Relaxed structures from a DFT study of the aqueous equilibrium [Co(H2O)6]²⁺ + H2PO2⁻ ⇌ [Co(H2PO2)(H2O)5]⁺ + H2O; ligand, in any protonation state: hypophosphite

They can include metastable forms and fragments. Learned potentials proposed many of the starting structures.

A dissolved species (1 Co, 12 H, 7 O and 1 P atoms, charge +1, quartet), relaxed in B3LYP-D4 in a continuum of water:
21
pbc="F F F"
Co 0.329 -0.401 -0.029
O 0.083 1.414 0.904
P -1.154 2.312 0.852
O -1.977 2.245 -0.417
H -1.969 2.01 1.963
H -0.724 3.632 1.088
O 2.143 0.237 -0.977
O 0.661 -2.285 -0.961
O -1.417 -1.222 0.903
O -0.939 0.123 -1.664
O 1.553 -1.014 1.619
H -1.407 0.953 -1.37
H 2.068 0.386 -1.933
H 2.496 1.067 -0.617
H 1.533 -2.404 -1.372
H 0.016 -2.526 -1.646
H -1.654 -0.815 1.752
H -2.22 -1.166 0.359
H -0.467 0.352 -2.48
H 1.118 -0.994 2.486
H 1.929 -1.906 1.54

A dissolved species (1 Co, 10 H, 6 O and 1 P atoms, charge +1, quartet), relaxed in B3LYP-D4 in a continuum of water:
18
pbc="F F F"
Co 0.009 0.187 -0.4
O 0.724 -0.919 1.087
P 0.111 -1.242 2.458
O -1.198 -0.558 2.78
H 1.081 -0.931 3.43
H -0.032 -2.64 2.534
O -1.721 0.821 0.578
O -0.995 -0.685 -1.961
O 1.779 -0.476 -1.483
O 0.755 2.082 -0.623
H 2.549 -0.586 -0.902
H -2.555 0.577 0.147
H 1.387 2.277 -1.335
H -1.875 -0.348 -2.197
H -1.71 0.355 1.463
H 2.082 0.109 -2.196
H -0.527 -0.852 -2.796
H 0.136 2.829 -0.584

A dissolved species (1 Co, 12 H, 7 O and 1 P atoms, charge +1, quartet), relaxed in B3LYP-D4 in a continuum of water:
21
pbc="F F F"
Co 0.051 -0.484 0.157
O -0.367 2.271 -2.091
P 0.343 2.617 -0.799
O 0.78 1.436 0.068
H -0.473 3.461 -0.018
H 1.487 3.394 -1.066
O 1.02 -0.763 2.047
O -0.645 -2.483 0.431
O -1.83 0.093 1.003
O 1.826 -1.241 -0.772
O -0.853 -0.329 -1.767
H -0.767 0.627 -2.036
H 1.431 0.046 2.393
H 0.453 -1.09 2.765
H -1.443 -2.72 -0.07
H 0.003 -3.177 0.226
H -2.083 1.014 0.825
H -1.903 -0.012 1.965
H 2.268 -0.594 -1.346
H 2.508 -1.542 -0.151
H -1.803 -0.522 -1.762

A dissolved species (1 Co, 12 H, 7 O and 1 P atoms, charge +1, quartet), relaxed in B3LYP-D4 in a continuum of water:
21
pbc="F F F"
Co 0.363 0.279 0.005
O -0.93 -0.812 -1.158
P -2.097 -1.662 -0.652
O -2.8 -1.16 0.592
H -1.631 -2.975 -0.438
H -3.013 -1.789 -1.714
O 1.673 1.522 1.14
O 1.976 -0.221 -1.312
O -1.107 0.701 1.487
O 0.797 -1.46 1.188
O 0.033 2.032 -1.181
H 1.885 1.204 2.032
H 2.528 1.724 0.726
H 1.759 -0.946 -1.921
H 2.273 0.509 -1.879
H -1.472 1.599 1.446
H -1.863 0.084 1.282
H 1.512 -2.025 0.853
H 1.014 -1.292 2.119
H -0.312 2.801 -0.701
H -0.588 1.887 -1.914

A dissolved species with 12 outer waters (1 Co, 36 H, 19 O and 1 P atoms, charge +1, quartet), relaxed in B3LYP-D4 in a continuum of water:
57
pbc="F F F"
Co -0.782 -0.548 0.093
O -1.332 1.32 0.87
P -2.648 2.043 0.569
O -3.093 2.024 -0.882
H -3.662 1.502 1.378
H -2.505 3.37 1.012
O 1.143 0.079 -0.549
O -0.361 -2.548 -0.599
O -2.742 -1.256 0.617
O -1.629 -0.045 -1.844
O 0.023 -1.015 2.005
H -2.255 0.702 -1.669
H 1.081 0.477 -1.454
H 1.6 0.741 0.045
H 0.583 -2.662 -0.852
H -0.917 -2.741 -1.395
H -2.681 -1.788 1.449
H -3.111 -1.855 -0.052
H -0.913 0.332 -2.413
H -0.609 -1.582 2.498
H 0.891 -1.487 2.013
O 2.504 -2.179 1.923
H 2.575 -2.403 0.964
H 2.665 -3.003 2.407
O 0.595 3.647 -2.732
H -0.345 3.867 -2.526
H 1.112 3.805 -1.906
O 2.181 4.027 -0.489
H 2.354 3.226 0.061
H 3.057 4.356 -0.74
O 0.578 1.018 -3.016
H 0.605 2.02 -2.98
H 1.033 0.75 -3.828
O 4.105 0.046 2.302
H 4.95 -0.102 1.851
H 3.604 -0.797 2.193
O 2.362 1.778 1.089
H 3.062 1.227 1.518
H 1.693 1.967 1.795
O 2.357 -2.322 -0.783
H 3.039 -2.446 -1.46
H 2.102 -1.365 -0.801
O 0.308 2.297 2.801
H 0.283 1.695 3.559
H -0.345 1.925 2.157
O -2.196 -2.628 -2.581
H -1.96 -2.823 -3.5
H -2.146 -1.648 -2.499
O -2.087 4.14 -2.295
H -2.485 3.362 -1.832
H -2.559 4.201 -3.139
O -2.042 -2.662 2.824
H -2.493 -2.932 3.638
H -1.684 -3.483 2.399
O -0.826 -4.529 1.303
H -1.368 -5.224 0.899
H -0.668 -3.873 0.584
